Relaxed surfaces of Sc11Ge10 (I4/mmm)

Miller indices refer to the conventional cell with roughly a = 10.3 Å, c = 15.3 Å. A slab's termination, or an adsorbate's site, needn't be the most stable one. Unless it was free, the lattice is the bulk crystal's, which may come from another functional.

A (101) slab with N added as an adsorbate (20 Ge, 1 N and 22 Sc atoms), relaxed in RPBE with the first 25 atoms held:
43
Lattice="10.4216 0 0 -5.2108 9.327 0 0 0 23.1693" pbc="T T F"
Sc 0 7.098 6.394
Ge -3.105 6.403 6.544
Ge 3.105 6.403 6.544
Ge -2.314 8.761 7.154
Ge 2.314 8.761 7.154
Sc 5.211 8.418 7.276
Sc -1.825 4.191 7.495
Sc 1.825 4.191 7.495
Ge 0 2.18 7.817
Ge 3.93 2.372 7.811
Ge 6.492 2.372 7.811
Sc 5.211 5.041 8.016
Sc 0 9.01 8.673
Ge 0 6.119 8.869
Sc -2.585 6.898 9.394
Sc 2.585 6.898 9.394
Sc 1.83 1.022 9.513
Sc 8.592 1.022 9.513
Ge 3.059 3.992 10.031
Ge 7.363 3.992 10.031
Ge 5.211 7.859 10.041
Sc 5.211 2.304 10.438
Sc 0 3.895 10.489
Ge 3.717 0 11.03
Ge 6.705 0 11.03
Sc -0.025 7.032 11.545
Sc 5.217 5.331 11.674
Ge 0.044 1.462 11.983
Ge -2.262 5.574 11.998
Ge 2.131 5.42 12.118
Sc 2.635 2.506 12.347
Sc 3.433 8.117 12.504
Sc -3.483 8.197 12.497
Sc 7.847 2.591 12.651
Sc 5.19 0.139 13.494
Ge 5.11 2.999 13.473
Sc -0.213 4.39 13.817
Ge 5.221 6.968 14.18
N -1.907 3.514 14.33
Ge -1.336 7.069 14.315
Ge 1.26 6.964 14.374
Sc 3.438 5.109 14.507
Sc 7.139 4.939 14.562

A (114) slab with N added as an adsorbate (60 Ge, 1 N and 66 Sc atoms), relaxed in RPBE with the first 84 atoms held:
127
Lattice="14.7384 0 0 7.3692 16.6451 0 0 0 24.8286" pbc="T T F"
Ge 3.655 5.318 6.429
Ge 11.083 5.318 6.429
Sc 2.097 3.049 6.522
Sc 12.642 3.049 6.522
Ge 14.738 1.223 6.641
Sc 13.081 7.099 6.586
Sc 16.395 7.099 6.586
Ge 14.738 9.337 6.725
Ge 12.081 12.616 6.868
Ge 17.396 12.616 6.868
Ge 4.503 1.315 6.959
Ge 10.235 1.315 6.959
Sc 14.738 12.263 7.049
Sc 7.369 1.205 7.215
Ge 7.369 11.79 7.191
Sc 12.253 15.232 7.164
Sc 17.224 15.232 7.164
Ge 14.738 4.946 7.346
Ge 7.369 5.474 7.261
Sc 5.205 7.148 7.668
Sc 9.534 7.148 7.668
Ge 5.517 10.111 7.966
Ge 9.222 10.111 7.966
Sc 5.361 3.855 8.08
Sc 9.377 3.855 8.08
Sc 12.209 10.23 8.134
Sc 17.268 10.23 8.134
Sc 9.817 12.948 8.217
Sc 19.66 12.948 8.217
Sc 9.171 16.502 8.19
Sc 20.306 16.502 8.19
Ge 14.738 15.201 8.275
Sc 2.37 4.993 8.994
Sc 12.368 4.993 8.994
Ge 7.369 8.579 9.039
Ge 3.135 2.299 9.057
Ge 11.604 2.299 9.057
Ge 7.369 14.011 9.063
Sc 14.738 2.478 9.219
Ge 12.11 7.793 9.279
Sc 14.738 7.829 9.26
Ge 17.367 7.793 9.279
Ge 14.738 10.943 9.625
Sc 5.513 0.59 9.752
Sc 9.226 0.59 9.752
Sc 12.882 13.125 9.788
Sc 16.595 13.125 9.788
Ge 11.054 15.18 9.77
Ge 18.423 15.18 9.77
Ge 7.369 2.773 9.915
Ge 4.741 5.922 10.261
Sc 7.369 5.886 10.28
Ge 9.997 5.922 10.261
Sc 7.369 11.297 10.3
Ge 10.412 11.399 10.495
Ge 19.064 11.399 10.495
Ge 7.369 16.266 10.46
Ge 14.738 5.239 10.62
Sc 4.942 8.705 10.584
Sc 9.796 8.705 10.584
Ge 14.738 15.131 11.056
Sc 2.427 0.712 11.212
Sc 12.311 0.712 11.212
Ge 1.856 3.595 11.482
Sc 4.782 3.595 11.482
Sc 9.957 3.595 11.482
Ge 12.882 3.595 11.482
Sc 12.882 9.837 11.513
Sc 16.595 9.837 11.513
Sc 9.226 13.998 11.452
Sc 20.251 13.998 11.452
Sc 12.311 6.478 11.753
Sc 17.165 6.478 11.753
Ge 7.369 8.705 11.909
Ge 14.738 1.952 12.345
Sc 12.311 15.13 12.38
Sc 17.165 15.13 12.38
Ge 14.738 7.569 12.505
Ge 11.695 12.436 12.47
Ge 17.782 12.436 12.47
Ge 4.741 1.268 12.704
Sc 7.369 1.304 12.685
Ge 9.997 1.268 12.704
Sc 14.738 12.538 12.665
Ge 7.369 4.468 12.91
Sc 5.544 6.646 13.123
Sc 9.194 6.646 13.123
Sc 5.464 10.643 13.114
Sc 9.274 10.643 13.114
Ge 11.123 8.632 13.256
Ge 18.354 8.632 13.256
Ge 7.369 12.863 13.334
Sc 7.369 16.144 13.566
Ge 14.738 15.227 13.844
Ge 10.105 16.07 13.791
Ge 19.371 16.07 13.791
Sc 14.738 4.767 13.908
Ge 3.232 4.878 13.944
Ge 11.506 4.878 13.944
Ge 14.738 9.85 13.916
Sc 2.441 2.208 14.057
Sc 12.298 2.208 14.057
Ge 7.369 8.644 14.621
Sc 10.133 13.507 14.624
Sc 19.343 13.507 14.624
Sc 5.513 3.396 14.732
Sc 9.225 3.396 14.732
Sc 12.295 10.907 14.749
Sc 17.182 10.907 14.749
Sc 13.053 7.241 14.865
Sc 16.423 7.241 14.865
Ge 14.738 2.131 15.029
Ge 12.957 13.784 15.206
Ge 16.52 13.784 15.206
Sc 12.7 16.61 15.211
Sc 16.776 16.61 15.211
N 14.738 6.265 15.281
Sc 7.369 6.014 15.717
Sc 7.369 11.223 15.74
Ge 7.369 1.727 15.828
Sc 4.883 8.611 15.774
Sc 9.856 8.611 15.774
Ge 14.738 12.03 15.846
Ge 4.642 5.898 15.892
Ge 10.096 5.898 15.892
Ge 10.02 11.272 16.14
Ge 19.457 11.272 16.14

A (001) slab with N added as an adsorbate (20 Ge, 1 N and 22 Sc atoms), relaxed in RPBE with the first 26 atoms held:
43
Lattice="10.4216 0 0 0 10.4216 0 0 0 21.0559" pbc="T T F"
Ge 3.767 0 6.162
Ge 6.655 0 6.162
Ge 0 3.767 6.162
Ge 3.926 3.926 6.223
Ge 6.496 3.926 6.223
Ge 3.926 6.496 6.223
Ge 6.496 6.496 6.223
Ge 0 6.655 6.162
Sc 1.944 1.944 6.475
Sc 8.477 1.944 6.475
Sc 1.944 8.477 6.475
Sc 8.477 8.477 6.475
Sc 5.211 1.78 7.66
Sc 1.78 5.211 7.66
Sc 8.642 5.211 7.66
Sc 5.211 8.642 7.66
Ge 0 0 7.97
Sc 5.211 5.211 8.732
Ge 3.059 3.059 8.952
Ge 7.363 3.059 8.952
Ge 3.059 7.363 8.952
Ge 7.363 7.363 8.952
Sc 2.625 0 9.128
Sc 7.796 0 9.128
Sc 0 2.625 9.128
Sc 0 7.796 9.128
Ge 0.042 5.211 9.961
Ge 5.202 0 10.069
Sc 2.635 5.211 10.846
Sc 5.2 2.627 10.913
Sc 5.2 7.795 10.913
Sc 7.869 5.211 11.103
Sc 0.006 0 11.214
Ge 8.34 1.988 11.256
Ge 2.04 2.072 11.333
Ge 2.04 8.35 11.333
Ge 8.34 8.433 11.256
Ge 5.175 5.211 11.702
Sc 3.506 0 12.296
Sc 6.875 0 12.306
Sc 10.262 3.565 12.357
Sc 10.262 6.856 12.357
N 9.253 5.211 12.711

A (001) slab (40 Ge and 44 Sc atoms), relaxed in r2SCAN with the first 31 atoms held:
84
Lattice="10.2764 0 0 0 10.2764 0 0 0 28.6524" pbc="T T F"
Ge 0 0 11.775
Sc 5.138 1.766 11.992
Sc 1.766 5.138 11.992
Sc 8.511 5.138 11.992
Sc 5.138 8.511 11.992
Ge 3.663 0 13.548
Ge 6.614 0 13.548
Sc 1.81 1.81 13.548
Sc 8.466 1.81 13.548
Ge 0 3.663 13.548
Ge 3.857 3.857 13.548
Ge 6.419 3.857 13.548
Ge 3.857 6.419 13.548
Ge 6.419 6.419 13.548
Ge 0 6.614 13.548
Sc 1.81 8.466 13.548
Sc 8.466 8.466 13.548
Sc 5.138 1.766 15.104
Sc 1.766 5.138 15.104
Sc 8.511 5.138 15.104
Sc 5.138 8.511 15.104
Ge 0 0 15.322
Sc 5.138 5.138 16.04
Ge 3.012 3.012 16.283
Ge 7.264 3.012 16.283
Ge 3.012 7.264 16.283
Ge 7.264 7.264 16.283
Sc 2.591 0 16.45
Sc 7.686 0 16.45
Sc 0 2.591 16.45
Sc 0 7.686 16.45
Sc 3.513 0 7.497
Sc 6.764 0 7.497
Sc 0 3.513 7.497
Sc 0 6.764 7.497
Ge 5.138 5.138 8.129
Ge 2.019 2.019 8.534
Ge 8.257 2.019 8.534
Ge 2.019 8.257 8.534
Ge 8.257 8.257 8.534
Sc 0 0 8.703
Sc 5.138 2.572 8.859
Sc 2.572 5.138 8.859
Sc 7.704 5.138 8.859
Sc 5.138 7.704 8.859
Ge 5.138 0 9.74
Ge 0 5.138 9.74
Sc 2.6 0 10.695
Sc 7.677 0 10.695
Sc 0 2.6 10.695
Sc 0 7.677 10.695
Ge 2.973 2.973 10.787
Ge 7.304 2.973 10.787
Ge 2.973 7.304 10.787
Ge 7.304 7.304 10.787
Sc 5.138 5.138 10.997
Ge 5.138 0 17.343
Ge 0 5.138 17.343
Sc 5.138 2.512 18.243
Sc 2.512 5.138 18.243
Sc 7.764 5.138 18.243
Sc 5.138 7.764 18.243
Ge 2.091 2.091 18.49
Ge 8.185 2.091 18.49
Ge 2.091 8.185 18.49
Ge 8.185 8.185 18.49
Sc 0 0 18.711
Ge 5.138 5.138 19.482
Sc 3.359 0 19.745
Sc 6.917 0 19.745
Sc 0 3.359 19.745
Sc 0 6.917 19.745
Sc 3.216 3.216 20.919
Sc 7.06 3.216 20.919
Sc 3.216 7.06 20.919
Sc 7.06 7.06 20.919
Ge 1.246 1.246 21.226
Ge 9.031 1.246 21.226
Ge 5.138 1.423 21.164
Ge 1.423 5.138 21.164
Ge 8.854 5.138 21.164
Ge 5.138 8.854 21.164
Ge 1.246 9.031 21.226
Ge 9.031 9.031 21.226

A (103) slab (60 Ge and 66 Sc atoms), relaxed in r2SCAN:
126
Lattice="10.2764 0 0 -5.1382 17.2103 0 0 0 28.398" pbc="T T F"
Sc 0 9.323 7.421
Ge -1.246 11.637 7.867
Ge 1.246 11.637 7.867
Sc 2.642 1.1 7.988
Sc 7.635 1.1 7.988
Ge 5.138 11.464 8.106
Ge 5.138 1.892 8.48
Sc 5.138 4.624 8.524
Ge 2.129 3.947 8.582
Ge 8.147 3.947 8.582
Sc -3.352 13.299 8.619
Sc 3.352 13.299 8.619
Sc 0 5.601 8.758
Ge 5.138 7.553 8.785
Ge -2.077 15.682 8.756
Ge 2.077 15.682 8.756
Sc 3.326 9.724 8.972
Sc 6.951 9.724 8.972
Sc 5.138 16.282 8.987
Ge -1.289 7.996 9.413
Ge 1.289 7.996 9.413
Sc 0 13.717 9.46
Sc 0 2.181 9.713
Sc 0 17.006 10.246
Sc 0 10.275 10.324
Ge 2.189 0.179 10.503
Ge 8.087 0.179 10.503
Sc 3.162 6.368 10.471
Sc 7.115 6.368 10.471
Sc 3.449 2.666 10.558
Sc 6.827 2.666 10.558
Ge -2.128 11.904 10.66
Ge 2.128 11.904 10.66
Ge 5.138 14.339 10.748
Ge -1.284 4.483 11.122
Ge 1.284 4.483 11.122
Sc 5.138 11.662 11.077
Ge 5.138 8.783 11.189
Ge 5.138 4.792 11.318
Sc -2.584 14.69 11.602
Sc 2.584 14.69 11.602
Sc 0 7.002 11.736
Sc 5.138 16.915 12.072
Sc -2.549 9.308 12.304
Sc 2.549 9.308 12.304
Ge 1.3 2.247 12.52
Ge 8.977 2.247 12.52
Ge 0 15.234 12.564
Ge 5.138 2.14 12.68
Sc 0 12.422 12.746
Ge 0 9.72 13.069
Ge -3.02 12.091 13.074
Ge 3.02 12.091 13.074
Sc 3.338 4.119 13.299
Sc 6.939 4.119 13.299
Sc 3.355 0.39 13.366
Sc 6.922 0.39 13.366
Ge 2.109 6.551 13.4
Ge 8.167 6.551 13.4
Sc 5.138 6.966 13.407
Sc 5.138 13.769 13.543
Sc 0 4.477 14.091
Ge -3.644 16.012 14.199
Ge 3.644 16.012 14.199
Sc 5.138 10.337 14.307
Sc 0 1.046 14.855
Sc 0 7.849 14.991
Ge 3.029 8.263 14.998
Ge 7.247 8.263 14.998
Sc -1.784 14.424 15.032
Sc 1.784 14.424 15.032
Sc -1.801 10.695 15.099
Sc 1.801 10.695 15.099
Ge 2.118 2.723 15.324
Ge 8.158 2.723 15.324
Ge 5.138 5.095 15.329
Sc 5.138 2.393 15.652
Ge 0 12.674 15.718
Ge 0 16.79 15.834
Ge 3.838 12.568 15.878
Ge 6.438 12.568 15.878
Sc 2.589 5.507 16.094
Sc 7.687 5.507 16.094
Sc 5.138 15.11 16.326
Sc 5.138 7.813 16.662
Sc 2.554 0.124 16.796
Sc 7.722 0.124 16.796
Ge 0 10.023 17.08
Ge 0 6.031 17.209
Sc 0 3.152 17.321
Ge 3.854 10.331 17.276
Ge 6.422 10.331 17.276
Ge 0 0.476 17.65
Ge 3.01 2.91 17.738
Ge 7.266 2.91 17.738
Sc -1.689 12.148 17.84
Sc 1.689 12.148 17.84
Sc -1.976 8.446 17.927
Sc 1.976 8.446 17.927
Ge -2.949 14.635 17.895
Ge 2.949 14.635 17.895
Sc 5.138 4.54 18.074
Sc 0 15.019 18.152
Sc 5.138 12.634 18.685
Sc 5.138 1.098 18.938
Ge 3.849 6.818 18.985
Ge 6.428 6.818 18.985
Sc 1.812 5.09 19.426
Sc 8.464 5.09 19.426
Sc 5.138 15.743 19.411
Ge 0 7.261 19.613
Sc 5.138 9.213 19.64
Ge -2.077 16.343 19.642
Ge 2.077 16.343 19.642
Sc 1.786 1.515 19.779
Sc 8.49 1.515 19.779
Ge -3.009 10.867 19.816
Ge 3.009 10.867 19.816
Sc 0 10.19 19.874
Ge 0 12.923 19.918
Ge 0 3.351 20.292
Sc -2.496 13.714 20.41
Sc 2.496 13.714 20.41
Ge 3.892 3.177 20.531
Ge 6.385 3.177 20.531
Sc 5.138 5.491 20.977

A (110) slab (40 Ge and 44 Sc atoms), relaxed in r2SCAN:
84
Lattice="10.554 0 0 -0.548 10.5398 0 0 0 29.433" pbc="T T F"
Ge -0.274 5.27 7.473
Ge 5.003 5.27 8.259
Ge 1.89 1.852 8.371
Ge 7.157 3.121 8.386
Sc 2.189 4.7 8.436
Sc 7.817 5.84 8.436
Ge 2.849 7.419 8.386
Ge 8.116 8.688 8.371
Sc 4.534 2.574 8.671
Sc 5.472 7.965 8.671
Sc 0 0 9
Sc 9.844 3.395 9.292
Sc 0.162 7.145 9.292
Sc 7.186 0.56 9.425
Sc 2.82 9.98 9.425
Ge 3.665 4.003 10.999
Ge 6.341 6.537 10.999
Ge 4.894 1.216 11.051
Sc 1.807 1.913 11.093
Sc 6.858 3.523 11.103
Ge 1.012 4.959 11.051
Ge 8.994 5.58 11.051
Sc 3.148 7.017 11.103
Sc 8.199 8.627 11.093
Ge 5.112 9.324 11.051
Ge 9.259 1.245 11.165
Ge 0.747 9.294 11.165
Ge 5.003 5.27 12.697
Sc 9.712 3.322 12.943
Sc 0.294 7.218 12.943
Sc 7.216 0.674 12.958
Sc 2.79 9.866 12.958
Sc 4.473 2.48 13.41
Sc 5.533 8.06 13.41
Sc 2.22 4.602 13.46
Sc 7.786 5.938 13.46
Ge 1.77 1.874 13.705
Ge 8.236 8.666 13.705
Sc 0 0 13.787
Ge 6.98 3.387 14.079
Ge 3.026 7.152 14.079
Ge 5.277 0 14.701
Ge -0.274 5.27 14.732
Ge 8.577 1.883 15.354
Ge 1.429 8.657 15.354
Sc 5.003 5.27 15.646
Ge 3.233 3.396 15.728
Ge 6.773 7.143 15.728
Sc 2.783 0.668 15.973
Sc 0.53 2.79 16.023
Sc 9.476 7.75 16.023
Sc 7.223 9.872 15.973
Sc 5.845 1.948 16.49
Sc 8.341 4.596 16.475
Sc 1.665 5.944 16.475
Sc 4.161 8.592 16.49
Ge 0 0 16.736
Sc 8.699 1.747 18.33
Sc 3.196 3.357 18.34
Ge 6.298 4.024 18.268
Ge 3.708 6.515 18.268
Sc 6.811 7.183 18.34
Sc 1.307 8.793 18.33
Ge 3.991 0.311 18.382
Ge 1.338 1.267 18.434
Ge 0.109 4.054 18.382
Ge 9.897 6.486 18.382
Ge 8.668 9.273 18.434
Ge 6.015 10.229 18.382
Sc 8.371 4.71 20.008
Sc 1.635 5.83 20.008
Sc 5.713 1.875 20.141
Sc 4.293 8.664 20.141
Sc 5.003 5.27 20.433
Sc 0.469 2.696 20.762
Sc 9.537 7.844 20.762
Sc 2.814 0.57 20.997
Ge 8.4 2.149 21.047
Ge 1.606 8.391 21.047
Sc 7.192 9.97 20.997
Ge 3.113 3.418 21.062
Ge 6.893 7.121 21.062
Ge 0 0 21.174
Ge 5.277 0 21.96

A (213) slab (60 Ge and 66 Sc atoms), relaxed in r2SCAN:
126
Lattice="10.554 0 0 5.003 22.4275 0 0 0 25.0648" pbc="T T F"
Ge 11.475 21.518 7.705
Sc 0.476 0.275 7.803
Sc 2.989 12.148 7.836
Sc 8.606 21.816 7.784
Sc 10.174 3.88 7.897
Sc 13.187 19.064 7.872
Ge 2.116 2.391 7.968
Ge 12.657 9.522 8.091
Ge 5.144 17.712 8.158
Ge 10.192 19.435 8.209
Ge 7.607 3.715 8.321
Ge 5.016 13.793 8.298
Sc 10.772 16.729 8.344
Sc 4.619 8.466 8.364
Ge 8.78 11.007 8.492
Sc 13.797 15.876 8.67
Sc 10.132 8.714 8.845
Ge 11.715 13.956 8.809
Sc 8.127 1.171 8.936
Sc 7.593 18.675 8.957
Ge 14.353 21.141 9.106
Ge 7.342 8.94 9.168
Sc 7.4 6.199 9.277
Sc 6.065 11.532 9.268
Ge 5.38 0.575 9.493
Ge 10.355 6.07 9.521
Sc 8.803 13.547 9.467
Ge 6.403 21.011 9.67
Ge 4.487 6.194 9.82
Ge 10.864 2.177 9.881
Sc 2.254 4.373 9.93
Ge 8.742 16.197 9.875
Ge 3.571 10.414 9.964
Sc 6.007 15.68 9.997
Sc 5.727 3.424 10.205
Sc 11.375 11.589 10.237
Sc 2.754 0.943 10.342
Ge 12.421 17.872 10.263
Sc 2.265 7.732 10.508
Ge 9.216 20.86 10.508
Sc 4.601 18.844 10.587
Sc 12.144 20.773 10.726
Sc 3.676 13.3 10.904
Sc 9.001 3.838 11.033
Sc 8.358 10.66 11.23
Sc 11.342 15.155 11.23
Ge 6.797 13.196 11.294
Sc 9.91 18.262 11.278
Sc 10.177 0.052 11.481
Sc 5.678 8.44 11.473
Ge 14.094 16.267 11.47
Ge 7.492 1.299 11.641
Ge 10.913 9.301 11.58
Ge 7.193 17.751 11.611
Ge 3.81 2.961 11.95
Ge 11.236 5.542 11.942
Sc 9.037 7.395 11.945
Ge 6.943 5.574 12.02
Ge 5.663 11.117 12.149
Ge 9.588 12.943 12.231
Sc 4.969 0.487 12.444
Sc 7.175 20.29 12.376
Sc 8.226 15.335 12.47
Sc 1.13 2.861 12.621
Sc 2.876 10.441 12.594
Sc 3.927 5.486 12.689
Ge 12.068 12.832 12.834
Ge 5.439 14.659 12.916
Ge 14.713 20.201 13.045
Ge 2.289 0.387 13.115
Sc 12.619 18.381 13.119
Ge 10.42 20.233 13.123
Ge 9.161 2.049 13.424
Ge 3.909 8.025 13.453
Ge 10.743 16.474 13.485
Sc 6.476 3.296 13.584
Ge 7.562 9.509 13.595
Sc 5.424 17.336 13.592
Sc 11.746 7.514 13.786
Sc 10.314 10.621 13.835
Ge 4.305 12.579 13.77
Sc 13.298 15.116 13.835
Sc 12.655 21.938 14.032
Sc 7.426 12.476 14.16
Sc 9.512 5.003 14.339
Sc 6.501 6.932 14.478
Ge 1.886 4.915 14.557
Sc 8.837 18.043 14.557
Sc 3.345 2.405 14.723
Ge 9.235 7.904 14.802
Sc 10.281 14.186 14.828
Sc 5.375 22.352 14.86
Sc 5.095 10.096 15.068
Ge 7.531 15.362 15.1
Sc 8.848 21.402 15.135
Ge 5.789 1.172 15.183
Ge 2.36 9.578 15.19
Ge 6.615 19.582 15.244
Ge 4.699 4.765 15.395
Ge 11.301 19.705 15.544
Ge 0.719 2.773 15.572
Sc 12.853 12.229 15.598
Sc 5.037 14.244 15.797
Sc 14.256 19.577 15.788
Ge 3.76 16.835 15.897
Ge 7.303 4.634 15.959
Sc 8.526 2.177 16.129
Sc 3.509 7.101 16.108
Sc 11.524 17.062 16.22
Ge 9.941 11.82 16.256
Sc 7.859 9.9 16.394
Ge 12.876 14.768 16.573
Sc 10.884 9.047 16.72
Sc 6.483 17.309 16.701
Ge 14.049 22.06 16.743
Ge 6.086 11.983 16.767
Ge 11.464 6.341 16.855
Ge 5.958 8.064 16.907
Ge 8.999 16.254 16.974
Ge 3.983 0.957 17.097
Sc 8.469 6.712 17.193
Sc 8.113 13.627 17.229
Sc 11.482 21.896 17.168
Sc 5.623 3.073 17.261
Sc 2.496 3.96 17.281
Ge 10.181 4.257 17.359
